Relaxed structures: Nb11Ta

Hydrostatic pressure was applied to Nb11Ta. The atoms and the lattice relaxed at each pressure.

Nb11Ta (Cmmm), relaxed in r2SCAN+D3(BJ)-ATM (doubtful: the k-mesh, or the interpolation on it, may be too coarse):
{"group": "Cmmm", "cell": {"a": 4.68, "b": 13.893, "c": 6.584}, "sites": [["Nb", "2a", 0, 0, 0], ["Nb", "4i", 0, 0.3333, 0], ["Nb", "4j", 0, 0.3353, 0.5], ["Nb", "4l", 0, 0.5, 0.2486], ["Nb", "8n", 0, 0.1676, 0.2501], ["Ta", "2d", 0, 0, 0.5]]}

Nb11Ta (Cmmm), at 3 GPa, relaxed in r2SCAN (doubtful: the k-mesh, or the interpolation on it, may be too coarse):
{"group": "Cmmm", "cell": {"a": 4.656, "b": 13.927, "c": 6.563}, "sites": [["Nb", "2a", 0, 0, 0], ["Nb", "4i", 0, 0.3333, 0], ["Nb", "4j", 0, 0.3352, 0.5], ["Nb", "4l", 0, 0.5, 0.2486], ["Nb", "8n", 0, 0.1675, 0.2501], ["Ta", "2d", 0, 0, 0.5]]}

Nb11Ta (Cmmm), at 3 GPa, relaxed in PBEsol (doubtful: the k-mesh, or the interpolation on it, may be too coarse):
{"group": "Cmmm", "cell": {"a": 4.635, "b": 13.723, "c": 6.51}, "sites": [["Nb", "2a", 0, 0, 0], ["Nb", "4i", 0, 0.3333, 0], ["Nb", "4j", 0, 0.3348, 0.5], ["Nb", "4l", 0, 0.5, 0.2487], ["Nb", "8n", 0, 0.1674, 0.25], ["Ta", "2d", 0, 0, 0.5]]}

Nb11Ta (Cmmm), at 3 GPa, relaxed in r2SCAN+D3(BJ)-ATM (doubtful: the k-mesh, or the interpolation on it, may be too coarse):
{"group": "Cmmm", "cell": {"a": 4.661, "b": 13.8, "c": 6.549}, "sites": [["Nb", "2a", 0, 0, 0], ["Nb", "4i", 0, 0.3333, 0], ["Nb", "4j", 0, 0.3352, 0.5], ["Nb", "4l", 0, 0.5, 0.2486], ["Nb", "8n", 0, 0.1676, 0.2501], ["Ta", "2d", 0, 0, 0.5]]}

Nb11Ta (Cmmm), at 3 GPa, relaxed in HSE06 (doubtful: the k-mesh, or the interpolation on it, may be too coarse):
{"group": "Cmmm", "cell": {"a": 4.631, "b": 13.921, "c": 6.542}, "sites": [["Nb", "2a", 0, 0, 0], ["Nb", "4i", 0, 0.3335, 0], ["Nb", "4j", 0, 0.3356, 0.5], ["Nb", "4l", 0, 0.5, 0.2479], ["Nb", "8n", 0, 0.1679, 0.2498], ["Ta", "2d", 0, 0, 0.5]]}

Nb11Ta (Cmmm), at 6 GPa, relaxed in r2SCAN (doubtful: the k-mesh, or the interpolation on it, may be too coarse):
{"group": "Cmmm", "cell": {"a": 4.644, "b": 13.805, "c": 6.534}, "sites": [["Nb", "2a", 0, 0, 0], ["Nb", "4i", 0, 0.3333, 0], ["Nb", "4j", 0, 0.3352, 0.5], ["Nb", "4l", 0, 0.5, 0.2486], ["Nb", "8n", 0, 0.1675, 0.25], ["Ta", "2d", 0, 0, 0.5]]}

Nb11Ta (Cmmm), at 6 GPa, relaxed in PBEsol (doubtful: the k-mesh, or the interpolation on it, may be too coarse):
{"group": "Cmmm", "cell": {"a": 4.615, "b": 13.649, "c": 6.477}, "sites": [["Nb", "2a", 0, 0, 0], ["Nb", "4i", 0, 0.3333, 0], ["Nb", "4j", 0, 0.3347, 0.5], ["Nb", "4l", 0, 0.5, 0.2487], ["Nb", "8n", 0, 0.1675, 0.25], ["Ta", "2d", 0, 0, 0.5]]}

Nb11Ta (Cmmm), at 6 GPa, relaxed in r2SCAN+D3(BJ)-ATM (doubtful: the k-mesh, or the interpolation on it, may be too coarse):
{"group": "Cmmm", "cell": {"a": 4.642, "b": 13.715, "c": 6.517}, "sites": [["Nb", "2a", 0, 0, 0], ["Nb", "4i", 0, 0.3333, 0], ["Nb", "4j", 0, 0.3352, 0.5], ["Nb", "4l", 0, 0.5, 0.2486], ["Nb", "8n", 0, 0.1676, 0.25], ["Ta", "2d", 0, 0, 0.5]]}

Nb11Ta (Cmmm), at 6 GPa, relaxed in HSE06 (doubtful: the k-mesh, or the interpolation on it, may be too coarse):
{"group": "Cmmm", "cell": {"a": 4.612, "b": 13.84, "c": 6.509}, "sites": [["Nb", "2a", 0, 0, 0], ["Nb", "4i", 0, 0.3335, 0], ["Nb", "4j", 0, 0.3355, 0.5], ["Nb", "4l", 0, 0.5, 0.2479], ["Nb", "8n", 0, 0.168, 0.2498], ["Ta", "2d", 0, 0, 0.5]]}

Nb11Ta (Cmmm), at 9 GPa, relaxed in r2SCAN (doubtful: the k-mesh, or the interpolation on it, may be too coarse):
{"group": "Cmmm", "cell": {"a": 4.628, "b": 13.716, "c": 6.504}, "sites": [["Nb", "2a", 0, 0, 0], ["Nb", "4i", 0, 0.3333, 0], ["Nb", "4j", 0, 0.3351, 0.5], ["Nb", "4l", 0, 0.5, 0.2485], ["Nb", "8n", 0, 0.1676, 0.25], ["Ta", "2d", 0, 0, 0.5]]}

Nb11Ta (Cmmm), at 9 GPa, relaxed in PBEsol (doubtful: the k-mesh, or the interpolation on it, may be too coarse):
{"group": "Cmmm", "cell": {"a": 4.593, "b": 13.582, "c": 6.446}, "sites": [["Nb", "2a", 0, 0, 0], ["Nb", "4i", 0, 0.3333, 0], ["Nb", "4j", 0, 0.3347, 0.5], ["Nb", "4l", 0, 0.5, 0.2487], ["Nb", "8n", 0, 0.1675, 0.25], ["Ta", "2d", 0, 0, 0.5]]}

Nb11Ta (Cmmm), at 9 GPa, relaxed in r2SCAN+D3(BJ)-ATM (doubtful: the k-mesh, or the interpolation on it, may be too coarse):
{"group": "Cmmm", "cell": {"a": 4.624, "b": 13.638, "c": 6.486}, "sites": [["Nb", "2a", 0, 0, 0], ["Nb", "4i", 0, 0.3333, 0], ["Nb", "4j", 0, 0.3351, 0.5], ["Nb", "4l", 0, 0.5, 0.2485], ["Nb", "8n", 0, 0.1676, 0.25], ["Ta", "2d", 0, 0, 0.5]]}

Nb11Ta (Cmmm), at 9 GPa, relaxed in HSE06 (doubtful: the k-mesh, or the interpolation on it, may be too coarse):
{"group": "Cmmm", "cell": {"a": 4.595, "b": 13.764, "c": 6.476}, "sites": [["Nb", "2a", 0, 0, 0], ["Nb", "4i", 0, 0.3335, 0], ["Nb", "4j", 0, 0.3355, 0.5], ["Nb", "4l", 0, 0.5, 0.2479], ["Nb", "8n", 0, 0.1681, 0.2498], ["Ta", "2d", 0, 0, 0.5]]}
